Relaxed structures from a DFT study of interstitial H in amorphous In-Zn oxide (In:Zn = 1:3)

They can include metastable forms and reference structures, such as a clean host or a free molecule. Learned potentials proposed many of the starting structures, and made any amorphous part.

A periodic cell (HIn18O81Zn54, charge +1), relaxed in r2SCAN:
154
Lattice="12.3486 0 0 0 12.3486 0 0 0 12.3486" pbc="T T T"
Zn 2.704 0.56 0.022
O 7.308 10.885 0.113
O 3.495 5.171 0.221
O 6.065 6.862 0.181
In 12.337 11.594 0.167
In 5.75 1.858 0.305
In 7.097 8.741 0.275
In 11.636 2.292 0.426
O 1.019 7.377 0.54
O 4.556 0.029 0.582
O 7.861 1.373 0.551
O 3.198 2.492 0.61
O 11.489 9.825 0.593
O 9.036 8.073 0.888
O 0.908 0.957 0.958
O 0.481 3.971 1.319
Zn 12.261 5.866 1.29
Zn 4.51 6.463 1.263
O 8.029 5.054 1.565
O 3.448 8.112 1.593
Zn 9.94 9.69 1.638
Zn 4.038 3.924 1.663
Zn 9.706 4.033 1.708
Zn 9.05 1.096 2.15
Zn 7.094 11.207 2.079
O 5.726 2.892 2.154
Zn 8.974 6.703 2.218
Zn 1.516 8.223 2.183
O 9.055 11.436 2.178
O 10.523 2.35 2.259
In 1.657 2.489 2.388
O 6.702 9.2 2.415
Zn 4.026 12.076 2.411
Zn 6.678 4.445 2.767
O 10.362 5.372 2.988
In 4.786 8.688 3.059
O 5.066 5.892 3.174
O 0.271 6.833 3.165
O 5.912 12.221 3.186
O 2.66 0.81 3.341
O 3.198 3.656 3.395
O 0.967 9.608 3.351
Zn 6.585 1.667 3.5
O 3.838 10.482 3.517
O 11.778 12.275 3.454
O 10.033 9.311 3.581
Zn 1.187 11.669 3.791
O 8.409 1.536 3.928
Zn 8.079 9.028 3.948
Zn 10.204 11.308 3.884
Zn 11.329 1.726 3.963
O 8.195 7.087 4.023
In 12.211 5.006 4.134
O 0.489 2.991 4.204
Zn 3.77 2.088 4.449
In 11.773 8.392 4.384
Zn 6.421 6.396 4.495
O 7.41 4.591 4.612
Zn 3.569 5.206 4.568
Zn 9.228 5.443 4.638
Zn 5.287 11.13 4.696
Zn 2.44 9.421 4.78
O 3.958 8.1 4.884
O 5.619 2.11 5.15
O 6.741 9.852 5.219
O 1.694 5.245 5.337
O 1.772 11.146 5.591
Zn 8.842 1.229 5.735
O 10.747 4.814 5.802
O 9.652 11.326 5.76
O 10.814 1.609 5.858
Zn 1.538 3.305 5.9
O 0.932 8.504 5.894
O 10.339 7.797 6.019
Zn 5.338 8.716 6.137
In 6.491 3.692 6.248
H 9.042 3.729 6.161
O 2.968 2.045 6.251
O 4.539 4.622 6.284
O 6.397 7.019 6.312
Zn 5.654 0.756 6.516
Zn 1.517 6.799 6.506
Zn 7.829 10.892 6.517
O 4.601 11.506 6.504
Zn 2.765 0.107 6.584
Zn 8.255 7.625 6.66
O 8.619 3.153 6.821
Zn 10.205 9.569 6.766
O 7.554 0.419 7.002
Zn 10.995 12.339 6.982
Zn 0.905 10.218 7.052
In 11.159 3.13 7.277
Zn 10.677 6.222 7.331
O 8.41 9.366 7.61
Zn 3.859 3.118 7.653
In 4.963 6.213 7.667
O 0.896 3.323 7.808
O 11.459 10.615 7.759
O 2.883 6.442 7.917
O 8.762 6.279 7.952
O 0.143 6.428 7.989
O 4.713 8.678 7.964
O 5.223 1.689 8.16
O 1.711 12.293 8.185
O 6.497 4.263 8.262
Zn 5.011 10.563 8.255
O 11.142 1.317 8.494
Zn 1.624 5.058 8.648
O 1.495 9.309 8.739
O 10.599 4.393 8.849
In 8.508 4.286 8.903
Zn 3.052 8.166 8.859
Zn 0.04 8.011 8.97
In 7.108 0.874 9.068
In 0.762 1.466 9.262
O 6.604 11.145 9.266
O 3.587 3.883 9.441
Zn 7.591 6.934 9.433
Zn 8.17 9.985 9.477
Zn 4.108 1 9.58
O 5.697 6.362 9.62
Zn 11.021 10.554 9.731
O 3.978 11.317 9.745
O 8.563 2.209 9.767
In 1.944 11.009 9.903
Zn 5.428 4.282 9.99
Zn 10.169 0.934 10.108
O 9.305 11.473 10.12
O 11.137 8.643 10.218
O 0.063 11.797 10.394
O 2.515 1.394 10.537
O 1.232 5.201 10.571
O 8.001 8.422 10.622
O 5.784 0.992 10.74
In 11.446 4.66 10.749
O 8.465 5.589 10.663
O 3.087 7.924 10.809
O 0.202 2.783 10.875
Zn 5.007 7.562 10.92
In 2.367 3.491 11.273
Zn 9.514 7.282 11.348
In 5.551 11.276 11.256
O 6.413 3.642 11.549
Zn 8.355 2.814 11.649
Zn 2.218 6.45 11.696
O 5.151 9.331 11.834
Zn 11.946 8.241 11.945
O 11.089 6.316 12.008
O 10.572 0.567 12.068
O 10.074 3.614 12.108
Zn 7.214 5.341 12.149
O 2.094 10.868 12.084
Zn 8.84 11.993 12.123
Zn 3.206 9.292 12.317

A periodic cell (HIn18O81Zn54, charge +1), relaxed in HSE06:
154
Lattice="12.3486 0 0 0 12.3486 0 0 0 12.3486" pbc="T T T"
Zn 2.687 0.576 0.026
O 7.303 10.883 0.104
In 12.339 11.589 0.135
O 3.518 5.175 0.232
O 6.071 6.87 0.184
In 5.807 1.838 0.302
In 7.099 8.746 0.264
In 11.635 2.276 0.428
O 7.886 1.363 0.543
O 1.01 7.361 0.549
O 4.555 0.066 0.574
O 3.101 2.513 0.629
O 11.497 9.835 0.591
O 9.024 8.07 0.889
O 0.879 0.93 0.973
O 0.443 3.961 1.339
Zn 12.247 5.858 1.29
Zn 4.519 6.467 1.284
O 8.027 5.032 1.562
O 3.45 8.121 1.591
Zn 9.955 9.676 1.645
Zn 4.033 3.895 1.652
Zn 9.718 4.022 1.706
O 5.726 2.875 2.132
Zn 7.102 11.206 2.071
Zn 9.063 1.08 2.155
Zn 8.95 6.686 2.21
Zn 1.513 8.202 2.19
O 9.061 11.422 2.177
O 10.526 2.334 2.256
In 1.641 2.495 2.385
O 6.693 9.203 2.401
Zn 4.036 12.119 2.412
Zn 6.659 4.446 2.761
O 10.361 5.365 2.985
In 4.774 8.749 3.028
O 5.077 5.862 3.169
O 0.253 6.822 3.184
O 5.918 12.226 3.178
O 2.651 0.828 3.335
O 3.188 3.653 3.387
O 0.969 9.591 3.36
Zn 6.581 1.667 3.514
O 3.832 10.516 3.503
O 11.78 12.275 3.532
O 10.046 9.305 3.588
Zn 1.195 11.667 3.802
O 8.405 1.525 3.926
Zn 8.077 9.021 3.935
Zn 10.202 11.299 3.892
Zn 11.327 1.733 3.978
O 8.186 7.086 4.014
In 12.2 5.001 4.138
O 0.483 3.003 4.201
In 11.779 8.387 4.386
Zn 3.758 2.101 4.452
Zn 6.416 6.399 4.497
O 7.402 4.593 4.606
Zn 3.566 5.186 4.562
Zn 9.22 5.434 4.621
Zn 5.288 11.135 4.688
O 3.989 8.131 4.844
Zn 2.442 9.42 4.777
O 5.617 2.136 5.157
O 6.746 9.861 5.21
O 1.687 5.245 5.329
O 1.785 11.139 5.605
Zn 8.835 1.256 5.74
O 10.741 4.809 5.802
O 9.646 11.339 5.769
O 10.801 1.637 5.879
Zn 1.53 3.307 5.9
O 0.934 8.492 5.888
O 10.346 7.811 6.015
Zn 5.347 8.717 6.126
In 6.498 3.717 6.244
H 9.071 3.748 6.181
O 2.966 2.054 6.252
O 4.55 4.636 6.292
O 6.39 7.017 6.32
Zn 5.651 0.786 6.527
Zn 1.506 6.785 6.511
Zn 7.827 10.908 6.51
O 4.618 11.526 6.497
Zn 2.768 0.11 6.59
Zn 8.248 7.631 6.688
O 8.612 3.179 6.815
Zn 10.191 9.585 6.762
O 7.546 0.435 7.008
Zn 0.908 10.191 7.042
Zn 10.997 12.346 6.976
In 11.166 3.131 7.298
Zn 10.677 6.23 7.308
O 8.402 9.378 7.607
Zn 3.87 3.124 7.653
In 4.952 6.225 7.663
O 11.472 10.614 7.742
O 0.888 3.326 7.808
O 2.884 6.445 7.916
O 4.711 8.692 7.949
O 8.767 6.275 7.957
O 0.136 6.427 7.994
O 5.214 1.692 8.18
O 1.746 12.328 8.209
O 6.511 4.248 8.259
Zn 5.01 10.576 8.255
O 11.162 1.315 8.497
Zn 1.617 5.064 8.661
O 1.513 9.319 8.743
In 8.511 4.284 8.896
O 10.593 4.371 8.869
Zn 3.065 8.168 8.863
Zn 0.063 8.015 8.971
In 7.09 0.882 9.063
In 0.765 1.469 9.272
O 6.605 11.16 9.27
Zn 7.583 6.916 9.442
O 3.581 3.878 9.45
Zn 8.161 9.986 9.48
Zn 4.104 0.991 9.599
O 5.686 6.359 9.602
Zn 11.039 10.546 9.716
O 8.555 2.194 9.754
O 3.982 11.313 9.757
In 1.95 11.02 9.893
Zn 5.431 4.274 9.979
Zn 10.166 0.921 10.093
O 9.323 11.452 10.121
O 11.161 8.641 10.217
O 0.075 11.795 10.38
O 2.511 1.407 10.544
O 1.228 5.189 10.585
O 7.995 8.413 10.62
O 5.795 0.984 10.744
O 8.45 5.571 10.659
In 11.447 4.643 10.758
O 3.096 7.904 10.811
O 0.201 2.779 10.882
Zn 5.011 7.547 10.933
In 2.358 3.488 11.267
In 5.55 11.279 11.256
Zn 9.502 7.264 11.351
O 6.415 3.626 11.547
Zn 8.371 2.808 11.633
Zn 2.225 6.436 11.716
O 5.159 9.338 11.826
O 11.085 6.305 11.994
Zn 11.942 8.238 11.953
O 10.582 0.562 12.054
O 10.085 3.602 12.107
O 2.095 10.867 12.062
Zn 8.848 11.982 12.107
Zn 7.202 5.331 12.153
Zn 3.21 9.288 12.293

A periodic cell (HIn18O81Zn54, charge +1), relaxed in r2SCAN:
154
Lattice="12.3486 0 0 0 12.3486 0 0 0 12.3486" pbc="T T T"
O 7.367 10.899 0.095
In 12.32 11.578 0.128
O 3.457 5.184 0.192
O 6.041 6.886 0.221
In 5.779 1.874 0.298
In 7.143 8.739 0.298
In 11.634 2.279 0.389
O 1.008 7.405 0.449
O 4.577 0.054 0.574
O 7.889 1.407 0.571
O 3.166 2.492 0.598
O 11.441 9.82 0.58
O 0.896 0.936 0.936
O 9.002 7.956 1.048
Zn 12.33 5.847 1.184
Zn 4.433 6.5 1.245
O 0.474 3.965 1.281
O 8.019 5.082 1.542
O 3.387 8.158 1.546
Zn 4.016 3.93 1.631
Zn 9.707 4.043 1.675
Zn 9.924 9.64 1.66
Zn 7.128 11.315 2.036
O 5.727 2.933 2.126
Zn 1.427 8.239 2.095
Zn 9.052 1.158 2.205
O 10.576 2.32 2.241
O 9.071 11.516 2.268
In 1.639 2.474 2.361
O 6.719 9.34 2.37
Zn 4.067 12.228 2.408
Zn 8.913 6.611 2.536
Zn 6.559 4.604 2.664
In 4.755 8.97 2.828
O 4.957 5.791 3.095
O 0.116 6.777 3.054
O 5.981 12.335 3.194
O 2.648 0.828 3.348
O 10.14 5.109 3.251
O 0.987 9.555 3.348
O 3.182 3.604 3.356
Zn 6.637 1.794 3.492
O 3.811 10.636 3.518
O 11.83 12.196 3.478
O 9.997 9.258 3.577
Zn 1.26 11.64 3.788
Zn 11.389 1.647 3.943
Zn 8.03 9.087 3.932
Zn 10.244 11.253 3.911
O 8.486 2.03 3.986
In 12.142 4.974 4.104
O 7.836 7.159 4.146
O 0.492 2.959 4.17
In 11.774 8.346 4.372
Zn 3.779 2.091 4.455
O 7.393 4.698 4.514
H 7.68 5.671 4.529
Zn 5.852 6.807 4.468
Zn 3.51 5.079 4.569
Zn 9.299 3.948 4.748
O 4.217 8.175 4.707
Zn 5.311 11.216 4.692
Zn 2.491 9.37 4.751
O 5.645 2.176 5.138
O 6.731 9.937 5.207
O 1.661 5.222 5.288
O 1.832 11.091 5.583
Zn 8.775 1.39 5.831
O 10.769 1.561 5.813
O 10.917 4.644 5.844
O 1.017 8.448 5.831
O 9.651 11.243 5.753
Zn 1.492 3.276 5.888
O 10.395 7.759 5.969
O 2.967 2.048 6.243
In 6.513 3.778 6.241
Zn 5.424 8.814 6.201
O 4.52 4.611 6.26
O 6.301 6.992 6.339
Zn 8.262 7.48 6.413
Zn 5.669 0.825 6.512
Zn 1.493 6.733 6.5
Zn 7.857 10.866 6.544
O 4.62 11.569 6.498
Zn 2.773 0.103 6.568
O 8.554 3.264 6.679
Zn 10.179 9.489 6.788
Zn 10.956 12.288 6.925
O 7.556 0.395 6.986
Zn 0.915 10.172 7.007
Zn 10.665 6.144 7.219
In 11.136 3.081 7.269
O 8.369 9.26 7.57
Zn 3.865 3.116 7.651
In 4.952 6.173 7.711
O 11.472 10.574 7.702
O 0.903 3.286 7.809
O 8.757 6.276 7.867
O 2.875 6.422 7.911
O 4.658 8.756 7.935
O 0.122 6.401 7.955
O 5.247 1.706 8.178
O 1.724 12.292 8.162
O 6.431 4.337 8.262
Zn 4.991 10.622 8.255
O 11.145 1.271 8.444
Zn 1.598 5.03 8.627
In 8.493 4.264 8.746
O 1.491 9.3 8.705
O 10.579 4.363 8.832
Zn 3.04 8.162 8.82
Zn 0.017 7.993 8.913
In 7.138 0.841 9.059
In 0.769 1.462 9.23
O 6.617 11.112 9.263
O 3.592 3.902 9.437
Zn 7.66 6.945 9.374
Zn 8.189 9.928 9.448
Zn 4.133 1.023 9.598
O 5.731 6.425 9.637
O 8.563 2.214 9.741
Zn 11.03 10.585 9.668
O 3.982 11.339 9.773
In 1.941 11.004 9.86
Zn 5.427 4.316 10.007
O 9.291 11.48 10.042
Zn 10.165 0.942 10.06
O 11.18 8.702 10.156
O 0.071 11.811 10.361
O 2.52 1.411 10.518
O 1.207 5.199 10.548
O 8.438 5.541 10.622
O 5.828 0.983 10.742
In 11.416 4.647 10.707
O 8.042 8.391 10.668
O 0.183 2.776 10.841
O 3.123 7.946 10.771
Zn 5.048 7.614 10.93
In 2.351 3.497 11.256
In 5.581 11.276 11.254
Zn 9.408 7.127 11.512
Zn 8.345 2.858 11.606
O 6.398 3.655 11.553
Zn 2.223 6.47 11.608
Zn 11.885 8.246 11.877
O 5.162 9.36 11.905
O 10.574 0.562 12.013
O 11.091 6.303 11.978
O 10.071 3.617 12.11
Zn 7.188 5.37 12.134
O 2.076 10.884 12.055
Zn 8.855 12.032 12.082
Zn 3.175 9.312 12.245
Zn 2.7 0.559 12.341

A periodic cell (HIn18O81Zn54, charge +1), relaxed in HSE06:
154
Lattice="12.3486 0 0 0 12.3486 0 0 0 12.3486" pbc="T T T"
O 7.364 10.895 0.088
In 12.32 11.577 0.096
O 3.47 5.184 0.199
O 6.042 6.893 0.219
In 5.829 1.855 0.295
In 7.141 8.742 0.291
In 11.63 2.267 0.393
O 1.002 7.394 0.456
O 4.575 0.087 0.567
O 7.908 1.398 0.559
O 3.075 2.508 0.613
O 11.444 9.834 0.574
O 0.866 0.913 0.951
O 8.989 7.953 1.048
Zn 12.315 5.846 1.184
O 0.43 3.96 1.311
Zn 4.436 6.499 1.256
O 8.016 5.062 1.543
O 3.394 8.166 1.542
Zn 4.007 3.902 1.62
Zn 9.709 4.02 1.687
Zn 9.936 9.626 1.663
Zn 7.135 11.303 2.032
O 5.721 2.917 2.105
Zn 1.434 8.221 2.101
Zn 9.059 1.139 2.206
O 10.578 2.298 2.24
O 9.072 11.5 2.275
In 1.622 2.479 2.359
O 6.705 9.333 2.359
Zn 4.078 12.25 2.408
Zn 8.897 6.591 2.533
Zn 6.552 4.587 2.667
In 4.746 8.993 2.81
O 4.959 5.784 3.094
O 0.099 6.765 3.072
O 5.984 12.331 3.188
O 2.644 0.838 3.336
O 3.17 3.604 3.348
O 10.14 5.093 3.26
O 0.987 9.536 3.353
Zn 6.626 1.79 3.501
O 3.812 10.646 3.503
O 10.011 9.249 3.582
O 11.833 12.194 3.56
Zn 1.269 11.643 3.798
Zn 8.027 9.077 3.921
Zn 10.242 11.24 3.917
Zn 11.388 1.652 3.959
O 8.475 2.022 3.978
In 12.136 4.963 4.104
O 7.83 7.157 4.137
O 0.489 2.965 4.17
In 11.78 8.336 4.373
Zn 3.763 2.102 4.454
O 7.385 4.708 4.511
H 7.673 5.675 4.522
Zn 5.86 6.82 4.455
Zn 3.504 5.078 4.555
O 4.239 8.189 4.679
Zn 2.489 9.369 4.745
Zn 5.31 11.209 4.685
Zn 9.297 3.962 4.767
O 5.638 2.194 5.141
O 6.735 9.939 5.203
O 1.658 5.224 5.278
O 1.848 11.083 5.591
Zn 8.765 1.413 5.834
O 10.753 1.595 5.833
O 1.019 8.436 5.825
O 9.646 11.259 5.762
Zn 1.491 3.285 5.888
O 10.932 4.645 5.855
O 10.406 7.776 5.97
O 2.964 2.054 6.241
In 6.506 3.798 6.23
Zn 5.426 8.808 6.194
O 4.523 4.618 6.26
O 6.294 6.988 6.341
Zn 5.667 0.849 6.52
Zn 1.492 6.723 6.504
Zn 8.251 7.494 6.454
Zn 7.853 10.883 6.535
O 4.635 11.587 6.49
Zn 2.777 0.104 6.573
O 8.532 3.29 6.666
Zn 10.171 9.51 6.78
Zn 10.963 12.301 6.917
O 7.55 0.413 6.994
Zn 0.921 10.146 6.995
Zn 10.672 6.158 7.204
In 11.155 3.092 7.284
Zn 3.87 3.118 7.65
O 8.367 9.274 7.566
In 4.951 6.167 7.705
O 11.488 10.58 7.682
O 0.903 3.29 7.813
O 8.766 6.274 7.878
O 2.885 6.426 7.909
O 4.664 8.781 7.926
O 0.125 6.402 7.963
O 5.239 1.708 8.194
O 1.76 12.327 8.186
O 6.436 4.335 8.252
Zn 4.993 10.642 8.257
O 11.168 1.277 8.444
Zn 1.597 5.04 8.641
In 8.494 4.265 8.73
O 1.518 9.314 8.705
Zn 3.063 8.167 8.821
O 10.57 4.338 8.852
Zn 0.049 8 8.914
In 7.118 0.852 9.055
In 0.772 1.469 9.24
O 6.62 11.13 9.269
O 3.587 3.897 9.444
Zn 7.651 6.927 9.391
Zn 8.182 9.93 9.452
Zn 4.13 1.015 9.616
O 5.719 6.424 9.62
O 8.553 2.204 9.722
Zn 11.052 10.582 9.65
O 3.986 11.338 9.787
In 1.948 11.017 9.851
Zn 10.162 0.934 10.042
Zn 5.43 4.308 9.998
O 9.312 11.462 10.042
O 11.213 8.708 10.152
O 0.084 11.815 10.347
O 2.516 1.425 10.525
O 1.204 5.186 10.561
O 8.422 5.524 10.625
O 5.837 0.976 10.745
In 11.415 4.63 10.716
O 8.037 8.384 10.669
O 3.129 7.929 10.772
O 0.182 2.773 10.851
Zn 5.05 7.603 10.938
In 2.343 3.494 11.25
In 5.583 11.28 11.255
O 6.399 3.639 11.55
Zn 9.392 7.102 11.524
Zn 8.36 2.856 11.586
Zn 2.226 6.459 11.625
Zn 11.883 8.249 11.883
O 5.17 9.369 11.896
O 10.581 0.561 11.998
O 11.089 6.296 11.962
O 2.074 10.882 12.033
O 10.08 3.609 12.113
Zn 7.171 5.357 12.143
Zn 8.861 12.022 12.059
Zn 3.18 9.31 12.224
Zn 2.682 0.572 12.346

A periodic cell (HIn18O81Zn54, charge -1), relaxed in r2SCAN:
154
Lattice="12.3486 0 0 0 12.3486 0 0 0 12.3486" pbc="T T T"
O 7.327 10.848 0.154
In 0.025 11.589 0.15
In 5.703 1.959 0.328
O 1.134 7.395 0.342
In 7.019 8.664 0.343
In 11.604 2.287 0.403
O 6.046 6.81 0.37
O 7.847 1.393 0.528
O 4.552 0.083 0.585
O 11.461 9.827 0.561
O 3.307 2.633 0.75
Zn 4.262 6.337 0.784
O 0.947 1.007 0.903
O 0.703 3.972 1.06
Zn 0.107 5.876 1.132
O 8.965 7.973 1.083
O 3.498 8.07 1.498
O 8.069 5.148 1.624
Zn 9.912 9.643 1.619
Zn 9.685 4.074 1.758
H 3.382 5.399 1.833
Zn 4.143 3.981 1.935
Zn 1.569 8.239 2.031
Zn 9.037 1.117 2.123
Zn 7.091 11.16 2.112
O 10.546 2.364 2.233
O 5.825 2.977 2.201
O 9.055 11.444 2.173
In 1.757 2.432 2.391
Zn 4.06 11.909 2.373
O 6.66 9.175 2.475
Zn 8.962 6.681 2.626
Zn 6.622 4.68 2.771
O 0.231 6.795 2.981
In 4.818 8.298 3.117
O 0.997 9.577 3.246
O 5.91 12.188 3.208
O 2.68 0.663 3.288
O 10.249 5.203 3.268
O 3.919 10.278 3.402
O 11.781 12.235 3.359
Zn 6.611 1.651 3.471
O 5.174 6.062 3.486
O 3.243 3.471 3.574
O 10.034 9.292 3.556
Zn 1.191 11.624 3.706
O 8.448 1.571 3.919
Zn 11.369 1.687 3.907
Zn 10.195 11.299 3.866
Zn 8.03 9.082 3.983
O 0.5 2.997 4.069
In 12.232 5.04 4.117
In 11.796 8.37 4.291
O 8.189 7.211 4.398
Zn 3.83 1.864 4.468
O 7.402 4.526 4.582
Zn 3.668 5.139 4.591
Zn 2.519 9.435 4.696
Zn 5.28 10.93 4.651
Zn 6.512 6.324 4.854
Zn 9.292 4.562 4.966
O 4.025 8.192 5.072
O 5.672 1.969 5.157
O 1.752 5.223 5.241
O 6.76 9.85 5.343
O 1.736 11.144 5.543
O 1.016 8.452 5.731
O 9.685 11.276 5.739
Zn 8.859 1.416 5.771
O 10.878 1.579 5.795
Zn 1.545 3.277 5.821
O 11.023 4.79 5.881
O 10.545 7.84 6.032
O 2.912 1.949 6.182
In 6.62 3.53 6.231
O 4.651 4.459 6.17
Zn 1.588 6.763 6.413
Zn 5.404 8.63 6.388
Zn 5.724 0.599 6.482
Zn 8.374 7.569 6.514
O 4.562 11.435 6.469
Zn 2.738 0.04 6.597
O 6.375 6.954 6.644
Zn 7.893 10.905 6.571
O 8.768 3.269 6.689
Zn 10.236 9.569 6.78
Zn 10.989 0.002 6.926
Zn 0.823 10.093 6.864
O 7.626 0.454 7.027
In 11.12 3.116 7.252
Zn 10.775 6.232 7.308
Zn 3.921 2.987 7.493
O 8.466 9.34 7.64
O 0.895 3.29 7.74
O 11.516 10.674 7.716
In 4.981 5.776 7.809
O 2.987 6.515 7.774
O 8.867 6.335 7.938
O 0.269 6.426 7.918
O 5.184 1.55 8.108
O 6.526 4.173 8.216
O 4.87 8.877 8.27
Zn 5.04 10.785 8.301
O 2.033 0.145 8.372
O 11.176 1.298 8.476
Zn 3.05 8.254 8.545
O 1.521 9.395 8.545
Zn 1.765 4.982 8.587
In 8.51 4.296 8.768
O 10.592 4.402 8.824
Zn 0.131 7.987 8.896
O 3.681 4.162 8.982
In 7.058 0.998 9.076
In 0.806 1.562 9.268
O 6.683 11.235 9.319
Zn 7.672 6.938 9.412
Zn 8.21 9.97 9.512
Zn 4 1.048 9.575
O 5.752 6.428 9.678
Zn 11.112 10.61 9.688
O 8.591 2.227 9.784
In 1.988 10.94 9.888
O 4.01 11.39 9.866
Zn 10.163 0.928 10.081
O 11.339 8.737 10.135
O 9.384 11.428 10.158
Zn 5.045 8.096 10.267
Zn 5.021 4.6 10.426
O 1.074 5.234 10.444
O 0.158 11.848 10.377
O 2.545 1.725 10.63
O 3.04 8.233 10.575
In 11.326 4.698 10.72
O 8.491 5.549 10.674
O 8.036 8.397 10.702
O 5.744 1.091 10.754
O 0.07 2.806 10.851
Zn 2.184 6.647 11.171
In 5.623 11.369 11.297
Zn 8.309 2.881 11.634
In 2.099 3.644 11.585
O 6.358 3.72 11.607
O 3.553 5.257 11.616
Zn 9.381 7.148 11.611
O 5.204 9.362 11.725
Zn 11.942 8.253 11.886
O 11.098 6.35 12.038
O 10.595 0.544 12.068
O 2.123 10.9 12.095
Zn 8.861 11.968 12.14
O 10.044 3.651 12.165
Zn 7.22 5.392 12.192
Zn 2.743 0.641 12.323
Zn 3.28 9.312 12.292

A periodic cell (HIn18O81Zn54, charge -1), relaxed in HSE06:
154
Lattice="12.3486 0 0 0 12.3486 0 0 0 12.3486" pbc="T T T"
O 7.323 10.845 0.146
In 0.025 11.59 0.12
In 5.756 1.935 0.33
O 6.047 6.821 0.342
In 7.021 8.666 0.336
In 11.594 2.275 0.402
O 1.119 7.39 0.351
O 7.867 1.389 0.522
O 4.561 0.104 0.582
O 11.466 9.843 0.559
O 3.236 2.619 0.766
Zn 4.269 6.349 0.785
O 0.921 0.99 0.911
O 0.674 3.967 1.063
Zn 0.087 5.876 1.132
O 8.958 7.969 1.081
O 3.493 8.078 1.498
O 8.062 5.136 1.625
Zn 9.924 9.631 1.626
Zn 9.683 4.061 1.757
Zn 4.124 3.944 1.908
H 3.416 5.403 1.861
Zn 1.566 8.223 2.04
Zn 9.051 1.096 2.127
Zn 7.089 11.152 2.105
O 10.548 2.351 2.227
O 5.819 2.963 2.187
O 9.052 11.429 2.18
In 1.734 2.425 2.396
Zn 4.069 11.934 2.38
O 6.654 9.168 2.464
Zn 8.951 6.663 2.629
Zn 6.609 4.672 2.771
O 0.207 6.784 2.997
In 4.812 8.316 3.104
O 5.916 12.187 3.208
O 2.675 0.674 3.285
O 10.249 5.183 3.271
O 0.998 9.562 3.259
O 3.922 10.287 3.386
O 11.784 12.238 3.417
Zn 6.61 1.647 3.484
O 5.179 6.08 3.475
O 3.226 3.479 3.563
O 10.051 9.285 3.561
Zn 1.195 11.623 3.723
O 8.448 1.575 3.915
Zn 11.364 1.694 3.919
Zn 10.199 11.286 3.871
Zn 8.027 9.073 3.974
O 0.494 3.005 4.064
In 12.225 5.034 4.124
In 11.807 8.367 4.299
O 8.19 7.213 4.4
Zn 3.818 1.888 4.468
O 7.397 4.535 4.574
Zn 3.666 5.14 4.572
Zn 5.274 10.922 4.649
Zn 2.523 9.439 4.698
Zn 6.51 6.331 4.85
Zn 9.293 4.545 4.965
O 4.047 8.219 5.054
O 5.669 1.989 5.162
O 1.742 5.228 5.235
O 6.764 9.854 5.336
O 1.757 11.144 5.554
O 1.018 8.45 5.737
O 9.684 11.29 5.746
Zn 8.857 1.42 5.771
O 10.871 1.598 5.812
Zn 1.545 3.287 5.821
O 11.031 4.785 5.885
O 10.557 7.853 6.026
O 2.913 1.96 6.184
In 6.622 3.552 6.215
O 4.657 4.473 6.159
Zn 1.58 6.757 6.423
Zn 5.408 8.629 6.393
Zn 5.725 0.627 6.493
Zn 8.363 7.57 6.531
O 4.58 11.454 6.47
Zn 2.748 0.05 6.606
O 6.367 6.95 6.645
Zn 7.895 10.91 6.56
O 8.759 3.282 6.671
Zn 10.228 9.578 6.776
Zn 11 0.006 6.926
Zn 0.844 10.089 6.87
O 7.621 0.458 7.032
In 11.125 3.123 7.26
Zn 10.782 6.247 7.286
Zn 3.947 2.996 7.481
O 8.464 9.344 7.634
O 0.89 3.293 7.741
O 11.529 10.667 7.699
In 4.976 5.772 7.806
O 2.992 6.523 7.77
O 8.876 6.329 7.941
O 0.264 6.435 7.933
O 5.187 1.558 8.128
O 6.538 4.183 8.187
O 4.876 8.887 8.274
Zn 5.035 10.792 8.307
O 2.027 0.166 8.375
O 11.195 1.303 8.475
Zn 1.772 4.986 8.597
Zn 3.066 8.252 8.564
O 1.549 9.413 8.562
In 8.51 4.295 8.747
O 10.579 4.372 8.842
Zn 0.158 8.009 8.895
O 3.693 4.178 8.964
In 7.054 0.989 9.074
In 0.812 1.584 9.263
O 6.681 11.242 9.326
Zn 7.667 6.917 9.42
Zn 8.204 9.969 9.51
Zn 4.014 1.061 9.603
O 5.743 6.415 9.667
Zn 11.121 10.606 9.672
O 8.58 2.213 9.767
In 1.989 10.976 9.877
O 4.008 11.404 9.87
Zn 10.168 0.924 10.067
O 11.355 8.741 10.134
O 9.391 11.423 10.147
Zn 5.057 8.087 10.274
Zn 5.002 4.603 10.434
O 0.158 11.85 10.367
O 1.071 5.214 10.453
O 2.54 1.745 10.628
O 3.056 8.186 10.586
In 11.328 4.684 10.721
O 8.477 5.532 10.672
O 8.026 8.39 10.697
O 5.762 1.08 10.761
O 0.064 2.796 10.858
Zn 2.181 6.62 11.205
In 5.619 11.369 11.296
Zn 8.32 2.878 11.612
In 2.067 3.636 11.609
O 6.349 3.706 11.613
O 3.54 5.221 11.647
Zn 9.367 7.126 11.613
O 5.209 9.371 11.721
Zn 11.934 8.259 11.889
O 11.094 6.342 12.017
O 10.596 0.54 12.058
O 2.122 10.905 12.071
Zn 8.859 11.962 12.117
O 10.049 3.645 12.162
Zn 7.205 5.38 12.196
Zn 2.736 0.657 12.331
Zn 3.278 9.307 12.268
